Relaxed crystal structures

KLiGa2H8 (R-3), relaxed in r2SCAN:
{"group": "R-3", "cell": {"a": 4.856, "c": 22.714}, "sites": [["K", "3a", 0, 0, 0], ["Li", "3b", 0, 0, 0.5], ["Ga", "6c", 0, 0, 0.2405], ["H", "6c", 0, 0, 0.3109], ["H", "18f", 0.0137, 0.3646, 0.887]]}

LiMgGaH6 (P42nm), relaxed in r2SCAN:
{"group": "P4_2nm", "cell": {"a": 4.375, "c": 8.479}, "sites": [["Ga", "2a", 0, 0, 0], ["Li", "2a", 0, 0, 0.3295], ["Mg", "2a", 0, 0, 0.6645], ["H", "4c", 0.2836, 0.2836, 1.0002], ["H", "4c", 0.3087, 0.3087, 0.3484], ["H", "4c", 0.3101, 0.3101, 0.6528]]}

LiGaH4 (Pmn21), relaxed in r2SCAN:
{"group": "Pmn2_1", "cell": {"a": 5.861, "b": 4.738, "c": 4.576}, "sites": [["Ga", "2a", 0, 0.167, 0.72], ["Li", "2a", 0, 0.5737, 0.1517], ["H", "2a", 0, 0.8513, 0.8218], ["H", "2a", 0, 0.2031, 0.3788], ["H", "4b", 0.2126, 0.3307, 0.8606]]}

LiGaH4 (C2/c), relaxed in r2SCAN:
{"group": "I2/a", "cell": {"a": 4.194, "b": 13.427, "c": 4.631, "beta": 90.85}, "sites": [["Ga", "4e", 0.25, 0.6368, 0], ["Li", "4e", 0.25, 0.1694, 0], ["H", "8f", 0.4408, 0.5773, 0.2414], ["H", "8f", 0.505, 0.7066, 0.8429]]}

LiGaH4 (Imma), relaxed in r2SCAN:
{"group": "Imma", "cell": {"a": 5.307, "b": 6.725, "c": 6.918}, "sites": [["Li", "4b", 0, 0, 0.5], ["Ga", "4e", 0, 0.25, 0.0893], ["H", "8h", 0, 0.0561, 0.2182], ["H", "8i", 0.2508, 0.25, -0.0394]]}

LiMgGaH6 (P2/c), relaxed in r2SCAN:
{"group": "P2/c", "cell": {"a": 6.066, "b": 4.022, "c": 7.94, "beta": 109.75}, "sites": [["Mg", "2a", 0, 0, 0], ["Li", "2e", 0, 0.4961, 0.25], ["Ga", "2f", 0.5, 0.2595, 0.25], ["H", "2e", 0, -0.0113, 0.25], ["H", "2c", 0, 0.5, 0], ["H", "4g", 0.3421, 0.0173, 0.0954], ["H", "4g", 0.3409, 0.473, 0.3291]]}

LiMgGaH6 (C2), relaxed in r2SCAN:
{"group": "I2", "cell": {"a": 12.25, "b": 3.89, "c": 7.909, "beta": 90.79}, "sites": [["Mg", "4c", 0.0909, 0, 0.1324], ["Li", "4c", 0.0928, 0.4994, 0.8502], ["Ga", "4c", 0.3241, 0.2557, -0.0037], ["H", "4c", 0.07, 0.0001, 0.8841], ["H", "4c", 0.0755, 0.5001, 0.1187], ["H", "4c", 0.2504, 0.0201, 0.1163], ["H", "4c", 0.2502, 0.4959, 0.8838], ["H", "4c", 0.4037, 0.0213, 0.8938], ["H", "4c", 0.3963, 0.4888, 0.1223]]}

LiMgGaH6 (P-1), relaxed in r2SCAN:
{"group": "P-1", "cell": {"a": 7.452, "b": 3.893, "c": 7.984, "alpha": 91.57, "beta": 58.62, "gamma": 76.41}, "sites": [["Mg", "2i", 0.1811, 0.9237, 0.0413], ["Li", "2i", 0.1887, 0.3977, 0.7582], ["Ga", "2i", 0.6518, 0.9283, 0.6702], ["H", "2i", 0.1419, 0.9223, 0.8144], ["H", "2i", 0.1522, 0.4374, 0.042], ["H", "2i", 0.5018, 0.7674, 0.8617], ["H", "2i", 0.5052, 0.2414, 0.6355], ["H", "2i", 0.8098, 0.6172, 0.4848], ["H", "2i", 0.798, 0.0861, 0.726]]}

LiMgGaH6 (C2), relaxed in PBEsol:
{"group": "I2", "cell": {"a": 12.062, "b": 3.878, "c": 7.803, "beta": 90.23}, "sites": [["Mg", "4c", 0.0913, 0, 0.1346], ["Li", "4c", 0.0935, 0.4985, 0.853], ["Ga", "4c", 0.3268, 0.2548, -0.0052], ["H", "4c", 0.073, -0.0003, 0.8822], ["H", "4c", 0.0746, 0.5004, 0.1171], ["H", "4c", 0.2544, 0.0192, 0.1241], ["H", "4c", 0.252, 0.4988, 0.8807], ["H", "4c", 0.4078, 0.0103, 0.8925], ["H", "4c", 0.4022, 0.4982, 0.1165]]}

LiMgGaH6 (P1), relaxed in PBEsol:
{"group": "P1", "cell": {"a": 5.724, "b": 5.736, "c": 5.989, "alpha": 76.2, "beta": 75.96, "gamma": 90}, "sites": [["Mg", "1a", 0, 0, 0], ["Mg", "1a", 0.502, 0.0125, -0.0154], ["Li", "1a", -0.0025, 0.4999, -0.0012], ["Li", "1a", 0.5006, 0.5077, -0.0032], ["Ga", "1a", 0.1253, 0.87, 0.5032], ["Ga", "1a", 0.629, 0.3899, 0.4864], ["H", "1a", 0.246, 0.2432, -0.0077], ["H", "1a", 0.2557, 0.7686, 0.9911], ["H", "1a", 0.7542, 0.2363, -0.0013], ["H", "1a", 0.7455, 0.7716, 0.9976], ["H", "1a", 0.9295, 0.9148, 0.347], ["H", "1a", 0.3961, 0.9195, 0.3387], ["H", "1a", 0.0861, 0.0753, 0.6489], ["H", "1a", 0.0864, 0.6027, 0.6598], ["H", "1a", 0.4325, 0.42, 0.3352], ["H", "1a", 0.9023, 0.4215, 0.3343], ["H", "1a", 0.5869, 0.5688, 0.6568], ["H", "1a", 0.592, 0.111, 0.6395]]}

LiGaH4 (I41/amd), relaxed in PBEsol:
{"group": "I4_1/amd", "origin": 2, "cell": {"a": 6.575, "c": 5.562}, "sites": [["Li", "4a", 0, 0.75, 0.125], ["Ga", "4b", 0, 0.25, 0.375], ["H", "16h", 0, 0.0583, 0.1985]]}

LiGaH4 (I41/amd), relaxed in r2SCAN:
{"group": "I4_1/amd", "origin": 2, "cell": {"a": 6.657, "c": 5.641}, "sites": [["Li", "4a", 0, 0.75, 0.125], ["Ga", "4b", 0, 0.25, 0.375], ["H", "16h", 0, 0.0615, 0.203]]}
